Relaxed surfaces of AgMgGaSe3 (Cm)

Miller indices refer to the conventional cell with roughly a = 13.9 Å, b = 4.2 Å, c = 6.0 Å, beta = 115.4°. A slab's termination, or an adsorbate's site, needn't be the most stable one. Unless it was free, the lattice is the bulk crystal's, which may come from another functional.

A (010) slab (6 Ag, 6 Ga, 6 Mg and 18 Se atoms), relaxed in r2SCAN:
36
Lattice="6.0337 0 0 0.0679 12.4077 0 0 0 24.5886" pbc="T T F"
Se 1.27 6.248 6.71
Se 1.539 10.095 6.986
Se 1.715 2.118 7.255
Mg 0.33 4.141 7.735
Ga 0.467 8.177 7.715
Ag 0.519 12.323 7.857
Ag 2.745 6.198 8.905
Mg 3.014 10.298 9.055
Se 4.303 0.019 9.248
Ga 3.049 2.04 9.201
Se 4.399 4.073 9.322
Se 4.667 8.201 9.286
Se 1.4 6.208 11.211
Se 1.497 10.14 11.153
Se 1.636 2.1 11.294
Ga 0.089 8.186 11.324
Ag 6.09 12.391 11.261
Mg 5.963 4.112 11.382
Mg 2.98 10.316 13.206
Ga 3.072 1.982 13.264
Ag 3.039 6.187 13.328
Se 4.687 8.304 13.294
Se 4.383 0.004 13.378
Se 4.479 3.936 13.436
Se 1.616 1.997 15.303
Se 1.32 6.223 15.34
Se 1.416 10.277 15.266
Ga 0.066 8.243 15.387
Mg 5.997 4.094 15.534
Ag 5.796 12.402 15.683
Ag 3.502 6.12 16.732
Ga 3.45 1.973 16.874
Mg 3.381 10.344 16.853
Se 4.766 8.322 17.334
Se 4.522 3.891 17.603
Se 4.253 0.044 17.879

A (112) slab (5 Ag, 5 Ga, 5 Mg and 15 Se atoms), relaxed in r2SCAN with the first 6 atoms held:
30
Lattice="7.179 0 0 0.1934 10.1392 0 0 0 23.0275" pbc="T T F"
Se 3.621 2.375 11.405
Se 1.167 9.077 11.392
Ga 5.863 3.075 11.542
Mg 1.21 6.528 11.463
Ag 3.706 9.873 11.539
Se 5.966 5.569 11.636
Se 6.267 5.809 6.756
Se 3.304 2.391 7.057
Se 1.139 9.185 7.465
Ag 5.5 3.537 7.757
Mg 3.304 0.089 7.888
Ga 0.817 6.811 7.858
Ag 5.207 6.276 9.108
Mg 2.414 3.221 9.229
Se 2.412 5.825 9.301
Se 5.022 8.973 9.425
Se 7.103 2.308 9.546
Ga 7.165 9.981 9.477
Se 7.071 2.27 13.478
Se 2.457 5.565 13.477
Mg 7.241 9.851 13.581
Ga 4.685 6.319 13.702
Se 4.828 8.834 13.695
Ag 2.557 2.888 13.798
Mg 5.463 3.233 15.145
Ag 0.805 6.723 15.084
Ga 3.306 9.99 15.134
Se 5.692 5.665 15.732
Se 1.229 9.19 15.757
Se 3.512 1.942 16.064

A (51-2) slab (5 Ag, 5 Ga, 5 Mg and 15 Se atoms), relaxed in r2SCAN with the first 6 atoms held:
30
Lattice="7.2075 0 0 -0.2495 10.138 0 0 0 22.9608" pbc="T T F"
Se 1.026 5.924 11.376
Ag 1.18 3.284 11.491
Mg 5.815 6.695 11.489
Se 5.646 9.239 11.533
Se 3.665 2.36 11.582
Ga 3.368 10 11.585
Se 5.722 9.416 6.643
Se 3.39 2.61 7.337
Se 1.206 5.934 7.468
Mg 3.907 0.084 7.672
Ag 6.057 7.181 7.786
Ga 1.415 3.646 8.089
Ag 6.572 9.783 9.047
Se 7.104 2.394 9.307
Mg 4.751 3.377 9.367
Se 4.499 5.904 9.489
Ga 2.241 6.757 9.498
Se 2.163 9.232 9.539
Se 2.171 9.241 13.487
Se 7.06 2.376 13.6
Se 4.723 5.67 13.634
Ga 4.791 3.157 13.68
Ag 2.024 6.574 13.744
Mg 6.93 9.947 13.651
Mg 1.496 3.534 15.095
Ga 6.308 6.691 15.137
Ag 4.149 0.048 15.183
Se 3.741 2.587 15.704
Se 6.026 8.896 15.819
Se 1.023 5.789 16.065

A (31-1) slab (5 Ag, 5 Ga, 5 Mg and 15 Se atoms), relaxed in r2SCAN with the first 10 atoms held:
30
Lattice="7.2075 0 0 -1.4017 7.1449 0 0 0 28.4263" pbc="T T F"
Se 4.528 7.127 12.005
Mg 3.511 0.687 12.339
Se 3.341 3.107 13.125
Ga 1.063 3.82 13.397
Se 1.111 6.21 14.124
Ag -1.374 7.12 14.307
Se -0.126 2.533 14.968
Mg 4.663 3.238 15.302
Se 4.493 5.658 16.087
Ga 2.216 6.37 16.359
Se -0.574 5.022 7.187
Ga 4.849 6.054 8.118
Se 6.153 1.303 8.248
Se 3.123 4.608 8.81
Ag 3.869 2.148 9.046
Mg 0.744 5.346 9.265
Se 2.141 0.583 10.234
Ga -0.123 1.398 10.469
Ag 4.47 4.585 11.089
Se -0.122 3.756 11.242
Se 3.741 1.588 17.233
Ag 1.21 2.547 17.193
Se 1.09 5.187 18.112
Mg 5.699 5.619 18.301
Se -0.053 0.969 18.942
Mg 2.359 0.44 19.286
Ga 5.081 1.902 19.668
Ag 3.029 5.45 20.112
Se 5.196 4.151 20.291
Se 3.883 0.601 21.22
